Relaxed surfaces of Li6Mn2ON2S (P-1)

Miller indices refer to the conventional cell with roughly a = 4.8 Å, b = 5.4 Å, c = 11.1 Å, alpha = 102.6°, beta = 95.9°, gamma = 92.0°. A slab's termination, or an adsorbate's site, needn't be the most stable one. Unless it was free, the lattice is the bulk crystal's, which may come from another functional.

A (001) slab (24 Li, 8 Mn, 8 N, 4 O and 4 S atoms), relaxed in r2SCAN with the first 16 atoms held:
48
Lattice="7.0788 0 0 -0.8628 7.2694 0 0 0 23.9883" pbc="T T F"
O 2.949 1.353 10.465
O 6.057 4.987 10.465
S 6.511 1.178 10.996
S 2.54 4.813 10.996
Li 1.744 2.342 11.59
Li 4.852 5.977 11.59
Li 4.2 1.406 11.811
Li 0.229 5.04 11.811
Li 0.734 0.408 12.905
Li 6.314 2.557 12.9
Li 3.842 4.043 12.905
Li 2.344 6.192 12.9
N 4.402 2.213 13.64
N 0.431 5.848 13.64
N 1.088 2.365 13.655
N 4.196 6 13.655
Li 3.496 2.931 7.206
Li -0.474 6.565 7.206
Li 6.138 2.257 7.64
Li 2.167 5.891 7.64
S 1.264 3.207 7.7
S 4.372 6.841 7.7
O 4.695 2.99 8.552
O 0.724 6.625 8.552
Li 1.568 1.194 9.046
Li 4.676 4.829 9.046
Li 4.538 1.232 9.29
Li 0.567 4.866 9.29
Li 3.065 3.017 9.561
Li 6.173 6.651 9.561
Li 5.895 3.224 9.993
Li 1.924 6.858 9.993
Mn 5.052 0.521 14.442
Mn 2.734 1.997 14.434
Mn 1.081 4.155 14.442
Mn 5.841 5.632 14.434
Mn 0.369 1.622 15.336
Mn 5.119 3.084 15.296
Mn 3.478 5.257 15.335
Mn 1.148 6.719 15.296
N 2.069 1.266 16.081
N 5.739 1.397 16.091
N 5.177 4.901 16.081
N 1.768 5.032 16.091
Li 3.862 0.869 16.714
Li 2.292 3.218 16.69
Li -0.109 4.504 16.714
Li 5.4 6.853 16.69
